Relaxed point defects in BaSrO2 (R-3m)

Each is one defect in a periodic cell, named by the atoms that it adds and removes. Nearby atoms may have rearranged, and its site needn't be the most stable one. Unless it was free, the lattice is the bulk crystal's, which may come from another functional.

Na in place of one Sr atom (Ba12NaO24Sr11, charge -1), relaxed in r2SCAN:
48
Lattice="-7.5511 2.1798 -6.2071 -1.8878 -7.6294 -6.2071 -9.4389 1.0899 6.2071" pbc="T T T"
Sr -9.437 -3.27 -9.315
O -9.436 -5.45 -7.862
O -5.683 -5.441 -7.869
O -11.313 -2.179 -7.869
O -7.552 -2.202 -7.872
Ba -15.124 -4.351 -6.263
Ba -11.3 -4.373 -6.155
Ba -3.797 -4.363 -6.206
Ba -13.193 -1.078 -6.196
Ba -9.419 -1.071 -6.215
Ba -5.678 -1.107 -6.207
Ba -7.586 -4.38 -6.139
O -7.47 -6.59 -4.6
O -3.754 -6.547 -4.551
O -16.986 -3.269 -4.56
O -13.21 -3.278 -4.562
O -9.441 -3.17 -4.606
O -5.679 -3.279 -4.519
O -11.303 0.012 -4.532
O -7.544 0.019 -4.547
Na -9.45 -5.484 -3.113
Sr -5.688 -5.451 -3.09
Sr -13.189 -5.448 -3.121
Sr -15.11 -2.188 -3.109
Sr -11.312 -2.205 -3.107
Sr -7.566 -2.207 -3.091
Sr -3.772 -2.181 -3.105
Sr -13.222 1.11 -3.106
Sr -9.428 1.095 -3.102
Sr -5.66 1.091 -3.108
O -13.23 -1.099 -1.68
O -9.432 -1.098 -1.655
O -5.656 -1.081 -1.664
O -1.872 -1.077 -1.694
O -11.327 2.188 -1.653
O -11.41 -4.311 -1.609
O -7.465 -4.319 -1.595
O -15.098 2.084 -1.615
Ba -11.289 -6.524 -0.071
Ba -9.436 -3.3 -0.061
Ba -11.341 -0.011 -0.017
Ba -3.753 0.004 -0.007
Ba -7.547 0.022 0.05
O -7.556 -2.174 1.649
O -9.511 1.047 1.597
O -11.329 -2.187 1.653
O -13.221 1.086 1.653
Sr -9.423 -1.074 3.088

Na in place of one Sr atom (Ba12NaO24Sr11, charge +1), loosely relaxed in r2SCAN:
48
Lattice="-7.5511 2.1798 -6.2071 -1.8878 -7.6294 -6.2071 -9.4389 1.0899 6.2071" pbc="T T T"
Sr -9.363 -3.257 -9.298
O -9.422 -5.409 -7.878
O -5.653 -5.398 -7.878
O -11.35 -2.131 -7.873
O -7.538 -2.129 -7.874
Ba -9.385 -1.036 -6.257
Ba -11.285 -4.287 -6.214
Ba -7.576 -4.364 -6.09
Ba -5.647 -1.218 -6.127
Ba -15.028 -4.435 -6.004
Ba -13.095 -0.953 -6.045
O -7.284 -6.564 -4.701
O -3.691 -6.516 -4.555
O -16.928 -3.218 -4.555
O -13.19 -3.185 -4.583
O -11.336 0.042 -4.551
O -9.399 -3.128 -4.528
O -7.536 0.049 -4.537
O -5.702 -3.272 -4.403
Na -9.901 -5.161 -3.324
Sr -5.478 -5.527 -3.213
Sr -7.556 -1.94 -3.162
Sr -13.17 -5.416 -3.098
Sr -3.787 -2.171 -3.082
Sr -15.074 -2.105 -3.064
Sr -11.297 -2.123 -3.073
Sr -9.386 1.152 -3.119
Sr -5.645 1.163 -3.063
Sr -13.175 1.294 -3.086
O -9.023 -6.567 -1.906
O -5.668 -1.092 -1.662
O -1.783 -1.066 -1.726
O -11.283 2.264 -1.665
O -11.419 -4.221 -1.624
O -9.367 -1.085 -1.636
O -13.205 -1.042 -1.644
O -15.021 1.879 -1.404
Ba -11.209 -6.457 -0.079
Ba -3.677 0.025 -0.089
Ba -13.212 -3.234 -0.046
Ba -9.468 -3.226 0.04
Ba -11.296 0.036 -0.045
Ba -7.515 0.097 0.086
O -11.208 -2.198 1.592
O -7.545 -2.128 1.619
O -9.524 1.14 1.594
O -13.218 1.101 1.675
Sr -9.435 -1.042 3.057

Na in place of one Sr atom (Ba12NaO24Sr11, charge +3), loosely relaxed in r2SCAN:
48
Lattice="-7.5511 2.1798 -6.2071 -1.8878 -7.6294 -6.2071 -9.4389 1.0899 6.2071" pbc="T T T"
Sr -9.367 -3.253 -9.288
O -9.424 -5.413 -7.869
O -5.664 -5.391 -7.87
O -11.361 -2.131 -7.861
O -7.524 -2.131 -7.861
Ba -11.281 -4.288 -6.222
Ba -9.388 -1.043 -6.247
Ba -7.578 -4.359 -6.111
Ba -5.648 -1.196 -6.12
Ba -13.122 -0.984 -6.057
Ba -15.02 -4.414 -6.006
O -7.252 -6.606 -4.697
O -3.693 -6.51 -4.553
O -13.188 -3.196 -4.573
O -11.338 0.034 -4.562
O -16.926 -3.211 -4.546
O -9.396 -3.131 -4.524
O -7.527 0.052 -4.549
O -5.687 -3.268 -4.418
Na -9.933 -5.134 -3.328
Sr -5.48 -5.527 -3.189
Sr -7.553 -1.951 -3.157
Sr -13.183 -5.401 -3.09
Sr -3.772 -2.177 -3.091
Sr -15.078 -2.096 -3.069
Sr -11.289 -2.12 -3.072
Sr -9.38 1.137 -3.118
Sr -13.134 1.239 -3.099
Sr -5.658 1.158 -3.065
O -8.982 -6.559 -1.962
O -5.671 -1.113 -1.652
O -13.188 -1.018 -1.653
O -1.801 -1.048 -1.706
O -11.277 2.259 -1.655
O -11.422 -4.231 -1.613
O -9.361 -1.082 -1.639
O -15.043 1.926 -1.501
Ba -3.673 0.02 -0.102
Ba -11.229 -6.454 -0.03
Ba -13.22 -3.22 -0.021
Ba -9.449 -3.239 0.028
Ba -11.304 0.031 -0.032
Ba -7.521 0.095 0.076
O -11.208 -2.203 1.599
O -7.551 -2.114 1.637
O -9.532 1.131 1.612
O -13.227 1.119 1.672
Sr -9.448 -1.051 3.057

Na in place of one Sr atom (Ba12NaO24Sr11, atomic moments summing to 0.9 μB), loosely relaxed in r2SCAN:
48
Lattice="-7.5511 2.1798 -6.2071 -1.8878 -7.6294 -6.2071 -9.4389 1.0899 6.2071" pbc="T T T"
Sr -9.448 -3.267 -9.312
O -9.439 -5.454 -7.864
O -5.673 -5.439 -7.865
O -11.322 -2.174 -7.859
O -7.551 -2.199 -7.868
Ba -11.315 -4.369 -6.178
Ba -7.581 -4.38 -6.165
Ba -3.788 -4.363 -6.191
Ba -15.11 -4.346 -6.242
Ba -13.199 -1.083 -6.191
Ba -9.422 -1.081 -6.22
Ba -5.675 -1.109 -6.198
O -7.467 -6.582 -4.588
O -3.757 -6.555 -4.56
O -16.989 -3.268 -4.551
O -9.438 -3.177 -4.597
O -7.547 0.025 -4.561
O -13.204 -3.276 -4.547
O -5.675 -3.281 -4.531
O -11.319 0.001 -4.534
Na -9.453 -5.481 -3.104
Sr -5.66 -5.457 -3.092
Sr -13.207 -5.446 -3.126
Sr -15.115 -2.188 -3.108
Sr -11.305 -2.194 -3.098
Sr -7.559 -2.18 -3.1
Sr -3.776 -2.183 -3.11
Sr -13.232 1.1 -3.115
Sr -9.419 1.098 -3.106
Sr -5.657 1.081 -3.102
O -13.214 -1.092 -1.676
O -9.419 -1.095 -1.655
O -5.658 -1.091 -1.655
O -1.877 -1.084 -1.686
O -11.333 2.184 -1.667
O -11.419 -4.312 -1.619
O -7.458 -4.31 -1.613
O -15.098 2.084 -1.614
Ba -11.291 -6.516 -0.054
Ba -9.445 -3.296 -0.05
Ba -11.335 -0.013 -0.018
Ba -7.539 0.017 0.038
Ba -3.762 0.007 -0.014
O -7.566 -2.179 1.644
O -9.516 1.044 1.604
O -13.216 1.086 1.647
O -11.321 -2.183 1.654
Sr -9.421 -1.086 3.087

Na in place of one Sr atom (Ba12NaO24Sr11, charge +2, atomic moments summing to 0.9 μB), loosely relaxed in r2SCAN:
48
Lattice="-7.5511 2.1798 -6.2071 -1.8878 -7.6294 -6.2071 -9.4389 1.0899 6.2071" pbc="T T T"
Sr -9.362 -3.244 -9.299
O -9.416 -5.402 -7.866
O -5.662 -5.395 -7.855
O -11.358 -2.132 -7.873
O -7.535 -2.136 -7.846
Ba -11.288 -4.301 -6.212
Ba -9.399 -1.049 -6.232
Ba -7.567 -4.34 -6.135
Ba -5.645 -1.193 -6.123
Ba -13.109 -0.971 -6.062
Ba -15.006 -4.415 -6.027
O -7.264 -6.623 -4.659
O -3.693 -6.514 -4.569
O -16.93 -3.222 -4.573
O -13.189 -3.196 -4.563
O -11.336 0.027 -4.562
O -7.524 0.056 -4.558
O -9.387 -3.152 -4.528
O -5.698 -3.272 -4.422
Na -9.957 -5.123 -3.322
Sr -5.448 -5.519 -3.188
Sr -7.557 -1.946 -3.172
Sr -13.188 -5.392 -3.094
Sr -3.795 -2.168 -3.089
Sr -15.082 -2.109 -3.068
Sr -11.286 -2.128 -3.076
Sr -9.377 1.144 -3.113
Sr -13.123 1.18 -3.091
Sr -5.647 1.159 -3.063
O -8.982 -6.571 -2.012
O -5.671 -1.097 -1.65
O -13.201 -1.023 -1.664
O -1.841 -1.037 -1.684
O -11.274 2.258 -1.667
O -11.402 -4.232 -1.609
O -9.358 -1.078 -1.631
O -14.987 1.929 -1.48
Ba -3.685 0.024 -0.101
Ba -11.236 -6.45 -0.032
Ba -13.219 -3.222 -0.028
Ba -11.3 0.042 -0.022
Ba -9.473 -3.219 0.054
Ba -7.539 0.084 0.066
O -11.22 -2.184 1.615
O -7.548 -2.118 1.647
O -9.528 1.127 1.619
O -13.223 1.126 1.663
Sr -9.437 -1.046 3.061

One O vacancy (Ba12O23Sr12, charge +2), relaxed in r2SCAN:
47
Lattice="-7.5511 2.1798 -6.2071 -1.8878 -7.6294 -6.2071 -9.4389 1.0899 6.2071" pbc="T T T"
Ba -9.445 -5.448 -12.368
Sr -9.432 -3.079 -9.419
O -5.715 -5.447 -7.882
O -11.283 -2.21 -7.87
O -7.578 -2.219 -7.885
Ba -15.117 -4.346 -6.257
Ba -9.423 -1.098 -6.231
Ba -11.394 -4.319 -6.1
Ba -7.467 -4.305 -6.068
O -7.567 -6.529 -4.583
O -13.158 -3.302 -4.602
O -9.443 -3.287 -4.582
O -5.696 -3.288 -4.58
O -3.73 -6.556 -4.468
O -17.01 -3.28 -4.499
O -11.343 -0.007 -4.548
O -7.545 0.057 -4.466
Sr -9.612 0.994 -3.204
Sr -5.495 1.004 -3.209
Sr -13.183 -5.475 -3.089
Sr -5.625 -5.475 -3.08
Sr -9.433 -5.445 -3.087
Sr -15.136 -2.194 -3.113
Sr -11.342 -2.187 -3.096
Sr -3.777 -2.175 -3.113
Sr -7.555 -2.128 -3.085
Sr -13.231 1.088 -3.095
O -11.337 -4.347 -1.663
O -13.238 -1.099 -1.671
O -1.897 -1.095 -1.678
O -9.422 -1.04 -1.66
O -5.674 -1.033 -1.66
O -15.1 2.167 -1.661
O -11.28 2.172 -1.659
O -7.546 -4.35 -1.646
Ba -13.213 -3.275 -0.054
Ba -15.112 0.007 -0.05
Ba -9.441 -3.283 -0.046
Ba -5.649 -3.26 -0.035
Ba -11.334 -0.004 -0.008
Ba -3.776 0.02 -0.028
Ba -7.555 -0.073 0.113
O -7.551 -2.113 1.605
O -9.421 1.106 1.629
O -11.341 -2.172 1.655
O -13.216 1.082 1.652
Sr -9.445 -1.046 3.114

One O vacancy (Ba12O23Sr12, charge +1, atomic moments summing to 0.2 μB), relaxed in r2SCAN:
47
Lattice="-7.5511 2.1798 -6.2071 -1.8878 -7.6294 -6.2071 -9.4389 1.0899 6.2071" pbc="T T T"
Ba -9.442 -5.45 -12.387
Sr -9.436 -3.145 -9.376
O -5.684 -5.449 -7.877
O -11.311 -2.192 -7.87
O -7.562 -2.194 -7.879
Ba -15.112 -4.351 -6.234
Ba -9.429 -1.094 -6.231
Ba -11.375 -4.332 -6.131
Ba -7.491 -4.321 -6.109
O -7.562 -6.534 -4.567
O -13.189 -3.282 -4.576
O -9.444 -3.277 -4.569
O -5.67 -3.27 -4.571
O -3.762 -6.542 -4.526
O -16.997 -3.269 -4.537
O -11.33 -0.001 -4.547
O -7.55 0.017 -4.525
Sr -9.549 1.031 -3.166
Sr -5.556 1.036 -3.172
Sr -13.2 -5.458 -3.096
Sr -5.637 -5.461 -3.095
Sr -9.433 -5.442 -3.095
Sr -15.12 -2.188 -3.117
Sr -11.338 -2.182 -3.095
Sr -3.779 -2.18 -3.109
Sr -7.551 -2.147 -3.094
Sr -13.222 1.086 -3.097
O -11.331 -4.355 -1.665
O -7.547 -4.354 -1.654
O -13.223 -1.091 -1.667
O -9.434 -1.069 -1.666
O -5.669 -1.063 -1.665
O -1.893 -1.088 -1.673
O -15.102 2.178 -1.667
O -11.31 2.179 -1.665
Ba -13.21 -3.271 -0.034
Ba -9.437 -3.276 -0.028
Ba -5.659 -3.262 -0.021
Ba -15.105 0.01 -0.034
Ba -11.325 0.003 -0.007
Ba -3.778 0.014 -0.021
Ba -7.555 -0.052 0.076
O -7.552 -2.147 1.633
O -9.428 1.099 1.645
O -11.331 -2.178 1.657
O -13.217 1.09 1.656
Sr -9.443 -1.069 3.113

One Ba vacancy (Ba11O24Sr12, charge -2), relaxed in r2SCAN:
47
Lattice="-7.5511 2.1798 -6.2071 -1.8878 -7.6294 -6.2071 -9.4389 1.0899 6.2071" pbc="T T T"
Sr -9.436 -3.316 -9.351
O -9.437 -5.454 -7.881
O -5.64 -5.456 -7.854
O -7.543 -2.154 -7.859
O -11.312 -2.165 -7.836
Ba -15.26 -4.363 -6.185
Ba -11.332 -4.335 -6.216
Ba -7.54 -4.35 -6.196
Ba -9.344 -0.952 -6.238
O -7.532 -6.534 -4.589
O -13.22 -3.273 -4.592
O -9.429 -3.259 -4.586
O -5.671 -3.282 -4.586
O -11.291 0.018 -4.585
O -3.889 -6.462 -4.408
O -16.863 -3.202 -4.387
O -7.543 -0.138 -4.405
Sr -9.37 1.131 -3.166
Sr -13.17 -5.47 -3.069
Sr -9.497 -5.49 -3.05
Sr -5.688 -5.463 -3.085
Sr -15.065 -2.163 -3.077
Sr -11.298 -2.155 -3.128
Sr -7.57 -2.201 -3.091
Sr -3.801 -2.193 -3.142
Sr -13.178 1.103 -3.133
Sr -5.696 1.11 -3.146
O -11.323 -4.217 -1.814
O -2.003 -1.158 -1.829
O -14.976 2.103 -1.811
O -7.576 -4.375 -1.635
O -13.194 -1.076 -1.632
O -9.439 -1.098 -1.634
O -5.648 -1.087 -1.626
O -11.335 2.177 -1.629
Ba -13.14 -3.383 -0.009
Ba -9.521 -3.408 0.023
Ba -5.659 -3.27 -0.004
Ba -11.326 -0.008 -0.021
Ba -7.534 -0.023 -0.002
Ba -3.606 0.007 -0.033
Ba -15.167 0.114 0
O -11.323 -2.203 1.639
O -7.555 -2.19 1.617
O -13.226 1.101 1.634
O -9.429 1.097 1.661
Sr -9.431 -1.041 3.132

One Ba vacancy (Ba11O24Sr12, charge -1, atomic moments summing to 0.9 μB), relaxed in r2SCAN:
47
Lattice="-7.5511 2.1798 -6.2071 -1.8878 -7.6294 -6.2071 -9.4389 1.0899 6.2071" pbc="T T T"
Sr -9.423 -3.305 -9.343
O -9.445 -5.451 -7.881
O -5.641 -5.462 -7.856
O -7.553 -2.156 -7.852
O -11.315 -2.164 -7.841
Ba -15.262 -4.367 -6.187
Ba -7.541 -4.36 -6.2
Ba -11.335 -4.334 -6.211
Ba -9.341 -0.947 -6.241
O -7.53 -6.542 -4.579
O -13.228 -3.27 -4.582
O -9.428 -3.254 -4.58
O -5.675 -3.278 -4.585
O -11.296 0.019 -4.586
O -3.887 -6.462 -4.398
O -16.863 -3.203 -4.387
O -7.539 -0.142 -4.399
Sr -13.179 -5.477 -3.084
Sr -9.497 -5.485 -3.065
Sr -5.697 -5.457 -3.088
Sr -15.063 -2.155 -3.072
Sr -7.574 -2.21 -3.086
Sr -3.802 -2.2 -3.149
Sr -11.293 -2.145 -3.134
Sr -13.167 1.098 -3.129
Sr -9.371 1.125 -3.15
Sr -5.685 1.115 -3.13
O -11.328 -4.214 -1.819
O -2.004 -1.157 -1.828
O -14.979 2.102 -1.819
O -7.571 -4.374 -1.636
O -13.192 -1.08 -1.632
O -9.439 -1.107 -1.637
O -5.64 -1.093 -1.634
O -11.337 2.185 -1.638
Ba -13.156 -3.366 -0.005
Ba -9.523 -3.416 0.024
Ba -5.66 -3.272 -0.004
Ba -11.324 0.003 -0.018
Ba -7.532 -0.023 -0.008
Ba -3.605 0.016 -0.034
Ba -15.15 0.096 -0.005
O -11.312 -2.201 1.631
O -7.553 -2.19 1.623
O -13.225 1.109 1.635
O -9.421 1.095 1.662
Sr -9.445 -1.051 3.125

One Sr vacancy (Ba12O24Sr11, charge -2), relaxed in r2SCAN:
47
Lattice="-7.5511 2.1798 -6.2071 -1.8878 -7.6294 -6.2071 -9.4389 1.0899 6.2071" pbc="T T T"
Sr -9.432 -3.28 -9.317
O -5.708 -5.439 -7.873
O -11.295 -2.177 -7.875
O -7.56 -2.23 -7.872
O -9.443 -5.455 -7.845
Ba -15.14 -4.344 -6.316
Ba -3.851 -4.362 -6.18
Ba -5.698 -1.163 -6.18
Ba -13.147 -1.06 -6.159
Ba -9.401 -1.026 -6.24
Ba -11.286 -4.382 -6.106
Ba -7.635 -4.414 -6.067
O -7.332 -6.672 -4.682
O -9.438 -3.022 -4.683
O -16.981 -3.273 -4.576
O -13.211 -3.294 -4.57
O -7.536 0.044 -4.553
O -3.728 -6.558 -4.549
O -5.718 -3.307 -4.457
O -11.276 0.025 -4.486
Sr -13.173 -5.45 -3.15
Sr -5.702 -5.458 -3.063
Sr -15.126 -2.196 -3.108
Sr -11.305 -2.221 -3.109
Sr -7.573 -2.219 -3.064
Sr -3.775 -2.183 -3.107
Sr -13.237 1.123 -3.104
Sr -9.411 1.097 -3.107
Sr -5.665 1.09 -3.105
O -1.829 -1.061 -1.759
O -13.262 -1.123 -1.729
O -5.644 -1.074 -1.665
O -9.423 -1.109 -1.644
O -11.329 2.194 -1.646
O -7.348 -4.25 -1.496
O -11.543 -4.234 -1.531
O -15.1 1.922 -1.53
Ba -11.24 -6.494 -0.148
Ba -9.44 -3.323 -0.107
Ba -11.393 -0.043 -0.057
Ba -3.697 -0.006 -0.036
Ba -7.55 0.044 0.1
O -9.643 0.973 1.484
O -7.563 -2.17 1.636
O -11.343 -2.205 1.658
O -13.241 1.083 1.657
Sr -9.413 -1.06 3.056

One Sr vacancy (Ba12O24Sr11, charge -1, atomic moments summing to 0.9 μB), loosely relaxed in r2SCAN:
47
Lattice="-7.5511 2.1798 -6.2071 -1.8878 -7.6294 -6.2071 -9.4389 1.0899 6.2071" pbc="T T T"
Sr -9.432 -3.276 -9.315
O -5.709 -5.435 -7.864
O -11.306 -2.186 -7.87
O -7.558 -2.233 -7.862
O -9.448 -5.458 -7.849
Ba -15.137 -4.354 -6.287
Ba -9.404 -1.018 -6.258
Ba -3.855 -4.362 -6.162
Ba -5.694 -1.165 -6.166
Ba -13.145 -1.054 -6.152
Ba -11.287 -4.374 -6.134
Ba -7.629 -4.412 -6.087
O -7.323 -6.677 -4.69
O -9.435 -3.012 -4.691
O -3.73 -6.562 -4.551
O -16.98 -3.268 -4.576
O -13.208 -3.296 -4.566
O -7.538 0.04 -4.557
O -5.713 -3.299 -4.465
O -11.299 0.012 -4.491
Sr -5.677 -5.463 -3.08
Sr -13.202 -5.436 -3.133
Sr -15.134 -2.201 -3.106
Sr -11.299 -2.226 -3.111
Sr -7.571 -2.192 -3.073
Sr -3.773 -2.187 -3.107
Sr -13.238 1.128 -3.103
Sr -9.404 1.098 -3.11
Sr -5.664 1.093 -3.107
O -1.836 -1.066 -1.754
O -13.239 -1.112 -1.723
O -5.653 -1.075 -1.665
O -11.327 2.202 -1.654
O -9.422 -1.112 -1.648
O -11.548 -4.232 -1.524
O -7.329 -4.241 -1.502
O -15.104 1.917 -1.525
Ba -11.251 -6.499 -0.124
Ba -9.44 -3.312 -0.08
Ba -11.399 -0.043 -0.07
Ba -3.69 -0.01 -0.053
Ba -7.542 0.034 0.07
O -9.664 0.959 1.494
O -7.564 -2.167 1.641
O -11.332 -2.202 1.652
O -13.232 1.087 1.658
Sr -9.417 -1.094 3.069

One interstitial O atom (Ba12O25Sr12, charge -2), loosely relaxed in r2SCAN:
49
Lattice="-7.5511 2.1798 -6.2071 -1.8878 -7.6294 -6.2071 -9.4389 1.0899 6.2071" pbc="T T T"
Sr -9.411 -3.306 -9.287
O -9.503 -5.498 -7.836
O -5.684 -5.418 -7.833
O -7.519 -2.251 -7.829
O -11.318 -2.221 -7.838
Ba -15.099 -4.372 -6.189
Ba -11.352 -4.402 -6.2
Ba -7.561 -4.385 -6.185
Ba -3.765 -4.41 -6.196
Ba -13.211 -1.111 -6.208
Ba -9.408 -1.117 -6.222
Ba -5.689 -1.089 -6.198
Ba -7.551 2.157 -6.19
O -7.569 -6.608 -4.573
O -17.035 -3.318 -4.553
O -13.182 -3.281 -4.583
O -9.491 -3.28 -4.576
O -11.269 0.005 -4.616
O -3.778 -6.592 -4.505
O -7.584 -0.002 -4.507
O -6.012 -3.498 -4.388
Sr -9.425 -5.455 -3.097
Sr -5.698 -5.489 -3.073
Sr -13.199 -5.424 -3.079
Sr -15.091 -2.19 -3.123
Sr -11.333 -2.189 -3.114
Sr -7.582 -2.221 -3.083
Sr -3.759 -2.2 -3.128
Sr -13.202 1.061 -3.118
Sr -9.45 1.063 -3.094
Sr -5.667 1.096 -3.076
O -13.219 -1.109 -2.013
O -11.267 -4.375 -1.659
O -9.466 -1.128 -1.664
O -11.353 2.142 -1.661
O -15.067 2.211 -1.664
O -7.548 -4.37 -1.609
O -5.674 -1.1 -1.634
O -1.86 -1.093 -1.638
Ba -9.438 -3.288 0.024
Ba -11.314 -0.015 0.02
Ba -7.578 -0.026 -0.005
Ba -3.769 -0.001 -0.013
O -13.233 -1.122 0.813
O -7.527 -2.17 1.619
O -9.404 1.083 1.724
O -10.99 -2.372 1.839
O -13.196 1.449 1.832
Sr -9.393 -1.123 3.133

One interstitial O atom (Ba12O25Sr12, charge -1, atomic moments summing to 0.9 μB), loosely relaxed in r2SCAN:
49
Lattice="-7.5511 2.1798 -6.2071 -1.8878 -7.6294 -6.2071 -9.4389 1.0899 6.2071" pbc="T T T"
Sr -9.405 -3.276 -9.317
O -9.458 -5.479 -7.855
O -5.677 -5.445 -7.851
O -11.314 -2.209 -7.846
O -7.539 -2.226 -7.849
Ba -3.751 -4.505 -6.264
Ba -15.09 -4.365 -6.201
Ba -11.354 -4.421 -6.195
Ba -7.577 -4.397 -6.244
Ba -13.213 -1.112 -6.192
Ba -9.437 -1.123 -6.186
Ba -7.539 2.169 -6.19
O -4.136 -2.404 -5.201
O -7.536 -6.567 -4.563
O -13.178 -3.261 -4.56
O -9.437 -3.276 -4.565
O -11.285 0.007 -4.594
O -3.773 -6.582 -4.516
O -5.907 -3.434 -4.451
O -17.001 -3.3 -4.549
O -7.566 -0.007 -4.52
Sr -9.407 -5.453 -3.114
Sr -5.66 -5.503 -3.07
Sr -13.185 -5.44 -3.106
Sr -15.076 -2.183 -3.105
Sr -11.318 -2.183 -3.108
Sr -7.577 -2.178 -3.073
Sr -13.198 1.067 -3.104
Sr -9.445 1.062 -3.073
Sr -5.634 1.088 -3.105
Sr -3.735 -2.178 -2.976
O -13.187 -1.096 -1.886
O -11.245 -4.371 -1.68
O -7.511 -4.355 -1.676
O -15.056 2.226 -1.68
O -9.455 -1.102 -1.643
O -5.665 -1.098 -1.637
O -1.834 -1.081 -1.624
O -11.324 2.139 -1.647
Ba -15.199 0.066 -0.063
Ba -9.421 -3.29 0.009
Ba -7.598 -0.02 0.01
Ba -3.783 -0.009 0.016
Ba -11.495 -0.113 0.084
O -7.506 -2.183 1.644
O -11.032 -2.288 1.746
O -9.436 1.069 1.673
O -13.142 1.372 1.746
Sr -9.396 -1.102 3.1

One interstitial Ba atom (Ba13O24Sr12, charge +2), loosely relaxed in r2SCAN:
49
Lattice="-7.5511 2.1798 -6.2071 -1.8878 -7.6294 -6.2071 -9.4389 1.0899 6.2071" pbc="T T T"
Sr -9.429 -3.299 -9.297
O -9.463 -5.463 -7.887
O -5.674 -5.396 -7.842
O -11.374 -2.249 -7.832
O -7.509 -2.217 -7.84
Ba -11.33 -4.396 -6.251
Ba -15.094 -4.35 -6.203
Ba -7.595 -4.385 -6.209
Ba -18.801 -4.314 -6.199
Ba -9.431 -1.122 -6.219
Ba -3.793 -4.317 -6.095
Ba -13.267 -1.121 -6.108
Ba -5.634 -1.123 -6.092
O -7.585 -6.547 -4.556
O -3.76 -6.518 -4.591
O -9.464 -3.294 -4.558
O -7.523 0.003 -4.59
O -16.958 -3.255 -4.537
O -5.746 -3.314 -4.522
O -13.193 -3.225 -4.541
O -11.294 0.019 -4.536
Sr -9.331 1.152 -3.253
Sr -11.257 -2.171 -3.239
Sr -13.169 1.147 -3.242
Sr -5.735 -5.534 -3.118
Sr -9.404 -5.428 -3.088
Sr -15.139 -2.204 -3.085
Sr -7.666 -2.2 -3.116
Sr -5.685 1.115 -3.088
Sr -13.166 -4.898 -2.892
Sr -4.308 -2.478 -2.865
O -13.287 -1.125 -1.766
O -9.417 -1.092 -1.768
O -11.316 2.203 -1.77
O -7.522 -4.347 -1.662
O -11.284 -4.237 -1.62
O -5.756 -1.097 -1.62
O -14.972 2.162 -1.618
O -1.858 -1.071 -1.418
Ba -11.362 -0.019 -0.708
Ba -9.423 -3.272 0
Ba -7.586 0.016 -0.041
Ba -3.802 0.025 -0.012
O -11.317 -2.34 1.641
O -7.5 -2.182 1.663
O -13.34 1.164 1.655
O -9.335 1.156 1.695
Ba -11.349 -0.027 2.378
Sr -8.923 -1.331 3.323

One interstitial Sr atom (Ba12O24Sr13, charge +2), loosely relaxed in r2SCAN:
49
Lattice="-7.5511 2.1798 -6.2071 -1.8878 -7.6294 -6.2071 -9.4389 1.0899 6.2071" pbc="T T T"
Sr -9.43 -3.281 -9.305
O -9.449 -5.45 -7.891
O -5.653 -5.385 -7.843
O -11.378 -2.246 -7.832
O -7.494 -2.204 -7.839
Ba -15.093 -4.371 -6.197
Ba -11.329 -4.399 -6.235
Ba -7.58 -4.378 -6.206
Ba -9.426 -1.122 -6.231
Ba -3.768 -4.309 -6.093
Ba -13.269 -1.125 -6.125
Ba -5.615 -1.111 -6.098
O -7.587 -6.552 -4.557
O -3.755 -6.521 -4.594
O -9.467 -3.298 -4.557
O -11.287 0.026 -4.568
O -7.52 0.011 -4.598
O -16.967 -3.265 -4.549
O -5.728 -3.305 -4.51
O -13.202 -3.231 -4.538
Sr -11.274 -2.162 -3.225
Sr -13.174 1.127 -3.221
Sr -9.336 1.144 -3.233
Sr -5.729 -5.52 -3.11
Sr -9.433 -5.448 -3.095
Sr -15.121 -2.187 -3.081
Sr -7.648 -2.196 -3.114
Sr -5.673 1.102 -3.086
Sr -13.173 -4.97 -2.928
Sr -4.229 -2.437 -2.889
O -9.422 -1.092 -1.76
O -11.316 2.194 -1.763
O -13.252 -1.112 -1.742
O -7.57 -4.368 -1.65
O -11.3 -4.251 -1.626
O -5.751 -1.107 -1.62
O -14.998 2.15 -1.624
O -1.88 -1.088 -1.547
Ba -11.335 -0.005 -0.616
Ba -11.272 -6.503 -0.016
Ba -9.447 -3.263 0.017
Ba -7.585 0.023 -0.034
Ba -3.796 0.029 -0.031
O -11.327 -2.213 1.697
O -7.509 -2.184 1.664
O -13.246 1.101 1.703
O -9.434 1.093 1.716
Sr -11.346 -0.014 2.372
Sr -8.999 -1.302 3.28

O in place of one Ba atom (Ba11O25Sr12, charge -2), loosely relaxed in r2SCAN:
48
Lattice="-7.5511 2.1798 -6.2071 -1.8878 -7.6294 -6.2071 -9.4389 1.0899 6.2071" pbc="T T T"
Sr -9.439 -3.359 -9.317
O -9.444 -5.489 -7.85
O -5.614 -5.49 -7.812
O -11.33 -2.205 -7.795
O -7.538 -2.19 -7.818
Ba -3.707 -4.504 -6.159
Ba -11.35 -4.369 -6.16
Ba -7.554 -4.4 -6.165
Ba -13.239 -1.116 -6.207
Ba -9.336 -0.985 -6.225
Ba -5.713 -1.027 -6.185
Ba -15.285 -4.393 -6.138
O -13.228 -3.278 -4.584
O -9.431 -3.261 -4.576
O -5.673 -3.345 -4.571
O -11.297 0.009 -4.577
O -7.563 -6.559 -4.533
O -7.526 -0.18 -4.374
O -3.924 -6.49 -4.339
O -16.847 -3.237 -4.319
Sr -11.297 -2.046 -3.183
Sr -3.814 -2.25 -3.13
Sr -7.601 -2.234 -3.061
Sr -13.186 1.077 -3.11
Sr -9.356 1.118 -3.136
Sr -5.696 1.075 -3.094
Sr -13.188 -5.555 -3.019
Sr -9.495 -5.579 -2.985
Sr -5.7 -5.497 -3.031
Sr -15.054 -2.203 -3.042
O -11.329 -4.021 -1.966
O -2.053 -1.245 -1.822
O -14.952 2.013 -1.787
O -7.611 -4.411 -1.602
O -13.162 -1.092 -1.627
O -9.457 -1.102 -1.628
O -5.657 -1.117 -1.605
O -11.344 2.132 -1.6
O -11.358 -5.238 -1.101
Ba -7.533 -0.059 0.028
Ba -11.335 -0.032 0.02
Ba -3.579 -0.024 -0.009
Ba -9.525 -3.456 0.076
O -7.597 -2.239 1.623
O -11.32 -2.251 1.661
O -13.226 1.072 1.681
O -9.434 1.067 1.724
Sr -9.434 -1.09 3.174
